Relaxed crystal structures

RbMnBr3 (P63/mmc), relaxed in r2SCAN+U+rVV10:
{"group": "P6_3/mmc", "cell": {"a": 7.427, "c": 6.443}, "sites": [["Rb", "2d", "1/3", "2/3", 0.75], ["Mn", "2a", 0, 0, 0], ["Br", "6h", 0.1667, 0.3334, 0.25]]}

MnMoBr5 (C2221), relaxed in r2SCAN+U+rVV10:
{"group": "C222_1", "cell": {"a": 20.732, "b": 6.343, "c": 6.271}, "sites": [["Mo", "4a", -0.0004, 0, 0], ["Mn", "4a", 0.2398, 0, 0], ["Br", "4b", 0, 0.326, 0.25], ["Br", "8c", 0.0864, 0.8277, 0.2488], ["Br", "8c", 0.1918, 0.2943, 0.2337]]}

MnMoBr5 (C2/m), relaxed in r2SCAN+U+rVV10:
{"group": "C2/m", "cell": {"a": 6.615, "b": 20.136, "c": 6.401, "beta": 95.03}, "sites": [["Mo", "2a", 0, 0, 0], ["Mo", "2c", 0, 0, 0.5], ["Mn", "4g", 0, 0.2349, 0], ["Br", "4i", 0.3123, 0, 0.2771], ["Br", "8j", 0.8324, 0.0877, 0.2357], ["Br", "8j", 0.3012, 0.1945, 0.2398]]}

Mn2WBr7 (C2/m), relaxed in r2SCAN+U+rVV10:
{"group": "C2/m", "cell": {"a": 6.608, "b": 27.515, "c": 6.295, "beta": 91.75}, "sites": [["W", "2a", 0, 0, 0], ["W", "2c", 0, 0, 0.5], ["Mn", "4g", 0, 0.1571, 0], ["Mn", "4g", 0, 0.2926, 0], ["Br", "4i", 0.3139, 0, 0.2603], ["Br", "8j", 0.8312, 0.0647, 0.2447], ["Br", "8j", 0.3161, 0.1409, 0.2276], ["Br", "8j", 0.8285, 0.2182, 0.25]]}

KMnWBr6 (P2221), relaxed in r2SCAN+U+rVV10:
{"group": "P222_1", "cell": {"a": 7.187, "b": 12.475, "c": 6.413}, "sites": [["K", "2c", 0, 0.1292, 0.25], ["Mn", "2a", 0.4988, 0, 0], ["W", "2c", 0, 0.5005, 0.25], ["Br", "2b", 0.7117, 0.5, 0], ["Br", "2d", 0.5, 0.1706, 0.25], ["Br", "4e", 0.1506, 0.3584, 0.0006], ["Br", "4e", 0.2451, 0.0913, 0.748]]}

Mn4AsBr5 (Cm), relaxed in r2SCAN+U+rVV10:
{"group": "Cm", "cell": {"a": 7.155, "b": 12.384, "c": 7.148, "beta": 108.4}, "sites": [["As", "2a", 0, 0, 0], ["Mn", "2a", 0.1225, 0, 0.3678], ["Mn", "2a", 0.6393, 0, 0.8506], ["Mn", "4b", 0.1079, 0.158, 0.8521], ["Br", "4b", -0.0028, 0.3347, -0.0081], ["Br", "2a", 0.4998, 0, 0.4818], ["Br", "4b", 0.0116, 0.176, 0.4856]]}

KMnWBr6 (Cm), relaxed in r2SCAN+U+rVV10:
{"group": "Cm", "cell": {"a": 12.255, "b": 7.448, "c": 13.087, "beta": 106.32}, "sites": [["Mn", "2a", 0, 0, 0.124], ["Mn", "2a", -0.0209, 0, 0.8704], ["W", "2a", 0.0083, 0, 0.387], ["W", "2a", -0.0024, 0, 0.6277], ["K", "2a", 0.3663, 0, 0.2589], ["K", "2a", 0.64, 0, 0.9809], ["Br", "2a", 0.1713, 0, 0.0439], ["Br", "4b", 0.903, 0.2456, 0.9818], ["Br", "2a", 0.8287, 0, 0.219], ["Br", "4b", 0.097, 0.2388, 0.2877], ["Br", "2a", 0.1798, 0, 0.5579], ["Br", "4b", 0.9148, 0.2443, 0.4804], ["Br", "2a", 0.8146, 0, 0.6899], ["Br", "4b", 0.0801, 0.2419, 0.7702]]}

K2CuMnBr6 (P4/mbm), relaxed in r2SCAN+U+rVV10:
{"group": "P4/mbm", "cell": {"a": 7.2, "c": 10.522}, "sites": [["Cu", "2a", 0, 0, 0], ["Mn", "2b", 0, 0, 0.5], ["K", "4f", 0, 0.5, 0.2263], ["Br", "4e", 0, 0, 0.2479], ["Br", "4g", 0.2516, 0.7516, 0], ["Br", "4h", 0.1819, 0.6819, 0.5]]}

Mn3W2Br12 (P3), relaxed in r2SCAN+U+rVV10:
{"group": "P3", "cell": {"a": 6.573, "c": 12.735}, "sites": [["Mn", "1a", 0, 0, 0.12], ["Mn", "1a", 0, 0, 0.8632], ["Mn", "1b", "1/3", "2/3", 0.1167], ["W", "1a", 0, 0, 0.3739], ["W", "1a", 0, 0, 0.6213], ["Br", "3d", 0.3295, -0.0004, 0.0025], ["Br", "3d", 0.6737, 0.0018, 0.25], ["Br", "3d", 0.3185, 0.0032, 0.4938], ["Br", "3d", 0.6818, 0.0006, 0.742]]}

Mn2WBr7 (C2/m), relaxed in r2SCAN+U+rVV10:
{"group": "C2/m", "cell": {"a": 6.618, "b": 27.283, "c": 6.599, "beta": 93.23}, "sites": [["W", "2a", 0, 0, 0], ["W", "2c", 0, 0, 0.5], ["Mn", "4g", 0, 0.1559, 0], ["Mn", "4g", 0, 0.2921, 0], ["Br", "4i", 0.3067, 0, 0.2678], ["Br", "8j", 0.8343, 0.0639, 0.2405], ["Br", "8j", 0.3213, 0.1408, 0.2182], ["Br", "8j", 0.8346, 0.2176, 0.2407]]}
